Relaxed surfaces of NaGaIn2 (P4/mmm)

Miller indices refer to the conventional cell with roughly a = 4.6 Å, c = 4.5 Å. A slab's termination, or an adsorbate's site, needn't be the most stable one. Unless it was free, the lattice is the bulk crystal's, which may come from another functional.

A (212) slab (7 Ga, 14 In and 7 Na atoms), relaxed in r2SCAN+rVV10 with the first 12 atoms held:
28
Lattice="6.3356 0 0 -3.1701 9.5065 0 0 0 24.527" pbc="T T F"
Ga -1.59 8.977 10.397
In 1.578 8.977 10.397
Na -0.005 2.111 11.143
In 3.163 2.111 11.143
In 1.578 4.752 11.89
Ga 4.746 4.752 11.89
In -0.007 7.392 12.637
Na 3.161 7.392 12.637
In 1.578 0.526 13.384
Ga 4.746 0.526 13.384
In -0.007 3.167 14.13
Na 3.161 3.167 14.13
Na 3.316 1.635 7.061
In -1.281 8.345 7.592
Ga 1.755 8.372 7.637
In 0.159 1.26 8.132
In 4.73 3.708 9.002
Ga 1.702 3.626 9.073
In 3.237 6.403 9.264
Na 0.096 6.263 9.466
Ga 1.498 5.827 14.923
In -1.573 5.817 14.957
In 3.041 8.492 15.573
Na -0.105 8.407 16.128
Ga 1.445 1.673 16.209
In 4.757 1.624 16.361
In 2.978 4.16 16.985
Na -0.11 4.312 17.49

A (221) slab (8 Ga, 16 In and 8 Na atoms), relaxed in r2SCAN+rVV10 with the first 10 atoms held:
32
Lattice="6.3379 0 0 3.1689 9.5008 0 0 0 26.7699" pbc="T T F"
In 1.584 4.747 11.891
In 4.753 4.747 11.891
Ga 3.169 2.108 12.638
Na 6.338 2.108 12.638
In 4.753 8.969 13.385
In 7.922 8.969 13.385
Ga 3.169 6.33 14.132
Na 6.338 6.33 14.132
In 1.584 3.69 14.879
In 4.753 3.69 14.879
Na 6.346 8.81 7.682
In 6.321 1.478 8.175
Ga 3.175 8.228 8.277
In 4.82 6.066 8.864
In 7.864 6.065 8.865
Na 3.171 3.14 9.257
Ga 6.341 3.786 9.649
In 1.68 0.405 10.466
In 4.643 0.405 10.475
Ga 6.337 7.338 11.176
Na 3.168 7.341 11.264
Na 3.168 1.097 15.506
Ga 6.337 1.099 15.594
In 4.643 8.033 16.295
In 8.018 8.033 16.304
Ga 6.341 4.652 17.12
Na 3.171 5.298 17.513
In 1.526 2.372 17.905
In 4.82 2.372 17.906
Ga 3.175 0.21 18.493
In 6.321 6.96 18.595
Na 3.177 9.128 19.088

A (001) slab (3 Ga, 6 In and 3 Na atoms), relaxed in r2SCAN+rVV10 with the first 4 atoms held:
12
Lattice="4.4816 0 0 0 4.4816 0 0 0 26.0159" pbc="T T F"
Na 0 0 11.888
Ga 2.241 2.241 11.888
In 2.241 0 14.128
In 0 2.241 14.128
Na 0 0 7.041
Ga 2.241 2.241 7.741
In 2.241 0 9.621
In 0 2.241 9.621
Ga 2.241 2.241 16.258
Na 0 0 16.362
In 2.241 0 18.615
In 0 2.241 18.615

A (110) slab (5 Ga, 10 In and 5 Na atoms), relaxed in r2SCAN+rVV10:
20
Lattice="4.4784 0 0 0 6.3379 0 0 0 30.6647" pbc="T T F"
In 2.239 0.154 7.698
Na 0 3.324 8.477
Ga 0 0.154 9.338
In 2.239 1.81 10.557
In 2.239 4.842 10.554
Ga 0 3.325 12.077
Na 0 0.155 12.26
In 2.239 1.74 13.74
In 2.239 4.902 13.735
Ga 0 0.156 15.332
Na 0 3.324 15.332
In 2.239 1.74 16.924
In 2.239 4.902 16.93
Na 0 0.155 18.405
Ga 0 3.325 18.588
In 2.239 1.81 20.107
In 2.239 4.842 20.111
Ga 0 0.154 21.327
Na 0 3.324 22.188
In 2.239 0.154 22.967

A (102) slab (14 Ga, 28 In and 14 Na atoms), relaxed in r2SCAN+rVV10 with the first 20 atoms held:
56
Lattice="8.9631 0 0 0 10.0197 0 0 0 28.8415" pbc="T T F"
In 0 0.998 12.418
In 4.482 0.998 12.418
Ga 2.241 6.008 12.418
Ga 6.722 6.008 12.418
Na 0 4.003 13.419
Na 4.482 4.003 13.419
In 2.241 9.013 13.419
In 6.722 9.013 13.419
Ga 2.241 1.999 14.421
Ga 6.722 1.999 14.421
In 0 7.009 14.421
In 4.482 7.009 14.421
In 2.241 5.004 15.422
In 6.722 5.004 15.422
Na 0 10.014 15.422
Na 4.482 10.014 15.422
In 0 3 16.424
In 4.482 3 16.424
Ga 2.241 8.009 16.424
Ga 6.722 8.009 16.424
Na 8.596 5.975 7.365
In 2.25 1.39 7.504
In 0.605 9.088 8.15
In 3.947 9.124 8.186
Ga 2.15 3.946 8.513
In 6.738 8.525 8.599
Na 4.895 2.075 9.017
In 2.313 6.773 8.968
Na 8.586 1.987 9.099
Ga 6.677 6.003 9.805
In 4.221 4.928 10.347
In 0.2 4.928 10.435
Ga 2.237 0.094 10.53
Ga 6.714 0.207 10.78
Na 4.521 7.972 11.208
Na 8.926 7.983 11.191
In 2.239 2.859 11.29
In 6.715 3.048 11.497
In 2.233 0.95 17.344
In 6.72 1.139 17.552
Na 0.039 6.045 17.634
Na 4.445 6.034 17.651
Ga 2.233 3.79 18.062
Ga 6.719 3.904 18.311
In 4.681 9.089 18.406
In 8.703 9.09 18.495
Ga 2.196 8.014 19.037
Na 4.105 2.011 19.742
Na 0.413 1.923 19.825
In 6.794 7.244 19.874
In 2.256 5.492 20.242
Ga 6.631 0.051 20.328
In 5.087 4.93 20.691
In 8.429 4.893 20.655
In 6.731 2.608 21.338
Na 4.115 8.042 21.476

A (112) slab (14 Ga, 28 In and 14 Na atoms), relaxed in r2SCAN+rVV10 with the first 20 atoms held:
56
Lattice="6.3379 0 0 0 15.5209 0 0 0 27.621" pbc="T T F"
Na 0 5.169 11.982
Ga 3.169 5.169 11.982
Na 0 12.929 11.982
Ga 3.169 12.929 11.982
In 1.584 7.755 12.896
In 4.753 7.755 12.896
In 1.584 15.515 12.896
In 4.753 15.515 12.896
Ga 0 2.581 13.811
Na 3.169 2.581 13.811
Ga 0 10.341 13.811
Na 3.169 10.341 13.811
In 1.584 5.167 14.725
In 4.753 5.167 14.725
In 1.584 12.927 14.725
In 4.753 12.927 14.725
Na 0 7.753 15.639
Ga 3.169 7.753 15.639
Na 0 15.514 15.639
Ga 3.169 15.514 15.639
Na 0 3.242 7.289
In 1.532 0.435 7.759
In 4.805 0.435 7.759
Na 0 10.214 8.113
Ga 3.169 2.814 8.462
Ga 3.169 10.903 8.623
In 1.511 13.14 9.073
In 4.827 13.14 9.073
In 1.595 5.251 9.247
In 4.742 5.251 9.247
Na 3.169 7.963 9.613
Ga 0 7.787 10.305
Na 3.169 15.492 10.308
Ga 0 0.037 10.359
In 1.553 2.612 10.95
In 4.784 2.612 10.95
In 1.563 10.365 11.057
In 4.775 10.365 11.057
In 1.563 10.317 16.564
In 4.775 10.317 16.564
In 1.553 2.55 16.672
In 4.784 2.55 16.672
Ga 0 5.125 17.262
Na 3.169 5.191 17.313
Ga 0 12.895 17.316
Na 3.169 12.719 18.008
In 1.595 15.431 18.374
In 4.742 15.431 18.374
In 1.511 7.542 18.548
In 4.827 7.542 18.548
Ga 3.169 9.779 18.998
Ga 3.169 2.347 19.159
Na 0 10.468 19.508
In 1.532 4.726 19.862
In 4.805 4.726 19.862
Na 0 1.919 20.332

A (210) slab (14 Ga, 28 In and 14 Na atoms), relaxed in r2SCAN+rVV10 with the first 20 atoms held:
56
Lattice="8.9567 0 0 0 10.0211 0 0 0 28.8495" pbc="T T F"
In 2.239 0 12.421
In 6.718 0 12.421
Ga 0 5.011 12.421
Ga 4.478 5.011 12.421
In 2.239 3.006 13.423
In 6.718 3.006 13.423
Na 0 8.017 13.423
Na 4.478 8.017 13.423
Ga 0 1.002 14.425
Ga 4.478 1.002 14.425
In 2.239 6.013 14.425
In 6.718 6.013 14.425
Na 0 4.008 15.427
Na 4.478 4.008 15.427
In 2.239 9.019 15.427
In 6.718 9.019 15.427
In 2.239 2.004 16.429
In 6.718 2.004 16.429
Ga 0 7.015 16.429
Ga 4.478 7.015 16.429
Na 8.838 0.098 7.252
In 2.332 5.1 7.554
In 6.822 2.351 8.339
Ga 0.598 3.054 8.302
Ga 4.251 3.281 8.415
In 2.08 8.053 8.353
In 2.521 1.056 8.863
Na 8.586 6.036 8.925
Na 4.866 6.397 8.957
In 6.552 9.499 9.448
Ga 0.21 8.839 10.45
Ga 3.963 9.046 10.35
In 2.26 4.061 10.552
In 6.628 4.171 10.635
Na 8.887 1.888 11.127
Na 4.556 1.905 11.248
In 2.234 6.932 11.281
In 6.828 6.992 11.455
In 2.35 5.033 17.395
Na 0.078 0.099 17.602
In 6.712 5.094 17.569
Na 4.409 0.117 17.722
In 2.15 7.855 18.214
In 6.739 7.964 18.298
Ga 4.688 3.187 18.4
Ga 8.441 2.979 18.5
In 2.073 2.527 19.401
Na 0.387 5.628 19.892
Na 4.107 5.989 19.924
In 6.999 0.948 19.986
Ga 8.729 8.744 20.434
In 6.559 3.972 20.497
Ga 5.077 8.972 20.548
In 2.344 9.675 20.51
In 6.811 6.925 21.295
Na 4.36 1.906 21.597

A (201) slab (14 Ga, 28 In and 14 Na atoms), relaxed in r2SCAN+rVV10 with the first 20 atoms held:
56
Lattice="8.9631 0 0 0 10.0154 0 0 0 28.8475" pbc="T T F"
In 0 5.005 12.42
In 4.482 5.005 12.42
In 2.241 10.012 12.42
In 6.722 10.012 12.42
Na 0 2 13.422
Na 4.482 2 13.422
Ga 2.241 7.007 13.422
Ga 6.722 7.007 13.422
In 2.241 4.002 14.424
In 6.722 4.002 14.424
In 0 9.01 14.424
In 4.482 9.01 14.424
Ga 2.241 0.997 15.426
Ga 6.722 0.997 15.426
Na 0 6.005 15.426
Na 4.482 6.005 15.426
In 0 2.999 16.428
In 4.482 2.999 16.428
In 2.241 8.007 16.428
In 6.722 8.007 16.428
Na 8.871 0.054 7.256
In 2.1 2.373 7.995
Ga 2.21 5.137 7.978
In 4.079 7.196 8.179
In 0.236 7.043 8.255
Ga 6.652 8.067 8.675
Na 8.449 3.905 8.912
Na 4.787 3.935 9.066
Ga 2.129 8.893 9.29
In 6.612 0.803 9.546
In 3.796 1.068 10.032
In 0.456 1.199 10.305
In 6.728 5.998 10.584
In 2.222 6.137 10.653
Ga 2.222 3.288 11.208
Na 4.567 8.166 11.257
Na 8.846 8.158 11.291
Ga 6.737 3.227 11.512
Ga 2.255 4.777 17.336
Ga 6.703 4.717 17.639
Na 0.085 9.854 17.591
Na 4.365 9.862 17.556
In 6.704 1.867 18.194
In 2.246 2.006 18.264
In 4.938 6.805 18.542
In 8.277 6.936 18.815
In 2.13 7.201 19.301
Ga 6.611 9.126 19.557
Na 0.306 4.069 19.781
Na 3.967 4.099 19.935
Ga 2.17 9.953 20.173
In 4.718 0.961 20.592
In 8.561 0.808 20.669
Ga 6.692 2.867 20.869
In 6.581 5.631 20.853
Na 4.39 7.95 21.591

A (211) slab (14 Ga, 28 In and 14 Na atoms), relaxed in r2SCAN+rVV10 with the first 20 atoms held:
56
Lattice="6.3356 0 0 0.0091 15.5209 0 0 0 27.6256" pbc="T T F"
Na 0.005 2.584 11.983
In 3.172 2.584 11.983
Na 0.009 10.345 11.983
In 3.177 10.345 11.983
In 1.592 7.758 12.898
Ga 4.76 7.758 12.898
In 1.596 15.518 12.898
Ga 4.764 15.518 12.898
In 0.007 5.171 13.813
Na 3.175 5.171 13.813
In 0.011 12.931 13.813
Na 3.179 12.931 13.813
Ga 1.59 2.583 14.727
In 4.757 2.583 14.727
Ga 1.594 10.344 14.727
In 4.762 10.344 14.727
Na 0.009 7.757 15.642
In 3.177 7.757 15.642
Na 0.014 15.517 15.642
In 3.181 15.517 15.642
Na 6.082 12.108 7.206
In 4.705 15.085 7.418
Ga 1.219 14.707 7.746
In 1.315 1.885 8.079
Na 6.269 4.853 8.366
In 3.04 12.705 8.357
Ga 4.94 2.005 8.759
In 3.027 3.957 9.284
In 1.478 10.388 9.283
Ga 4.652 10.396 9.407
Na 3.092 7.589 9.523
Na 3.081 0.025 10.147
In 6.253 7.884 10.052
In 6.274 15.403 10.296
In 4.78 12.907 10.98
Ga 1.576 12.917 11.054
Ga 1.425 5.42 11.169
In 4.799 5.423 11.171
In 1.55 4.918 16.455
Ga 4.924 4.921 16.457
Ga 4.782 12.945 16.572
In 1.579 12.955 16.646
In 0.084 10.459 17.33
Na 3.268 10.316 17.479
In 0.096 2.457 17.574
Na 3.257 2.752 18.102
Ga 1.706 15.466 18.218
In 3.322 6.384 18.342
In 4.88 15.474 18.343
Ga 1.409 8.336 18.866
Na 0.08 5.488 19.26
In 3.318 13.157 19.269
In 5.034 8.456 19.547
Ga 5.14 11.155 19.88
In 1.653 10.777 20.208
Na 0.276 13.754 20.42

A (001) slab (12 Ga, 24 In and 12 Na atoms), relaxed in r2SCAN+rVV10:
48
Lattice="6.3379 0 0 0 12.6758 0 0 0 28.2551" pbc="T T F"
Na 0 0.112 7.124
Na 3.169 3.057 7.124
Ga 0 3.249 7.833
Ga 3.169 12.596 7.833
In 1.633 4.872 9.521
In 4.705 4.872 9.521
In 1.584 7.922 9.527
In 4.753 7.922 9.527
In 1.536 10.973 9.521
In 4.802 10.973 9.521
In 1.584 1.584 9.671
In 4.753 1.584 9.671
Ga 0 3.21 11.61
Ga 3.169 12.634 11.61
Na 0 6.329 11.84
Ga 3.169 6.327 11.814
Ga 0 9.518 11.814
Na 3.169 9.515 11.84
Na 3.169 3.182 11.887
Na 0 12.663 11.887
In 1.584 4.753 14.128
In 4.753 4.753 14.128
In 1.584 7.922 14.075
In 4.753 7.922 14.075
In 1.584 11.091 14.128
In 4.753 11.091 14.128
In 1.584 1.584 14.181
In 4.753 1.584 14.181
Ga 0 3.18 16.441
Na 3.169 3.177 16.415
Na 0 6.325 16.368
Na 3.169 9.519 16.368
Na 0 12.667 16.415
Ga 3.169 12.665 16.441
Ga 3.169 6.296 16.645
Ga 0 9.548 16.645
In 1.584 7.922 18.584
In 4.753 7.922 18.584
In 1.584 1.584 18.728
In 4.753 1.584 18.728
In 1.536 4.635 18.734
In 4.802 4.635 18.734
In 1.633 11.21 18.734
In 4.705 11.21 18.734
Ga 3.169 6.258 20.423
Ga 0 9.587 20.423
Na 0 6.45 21.131
Na 3.169 9.395 21.131
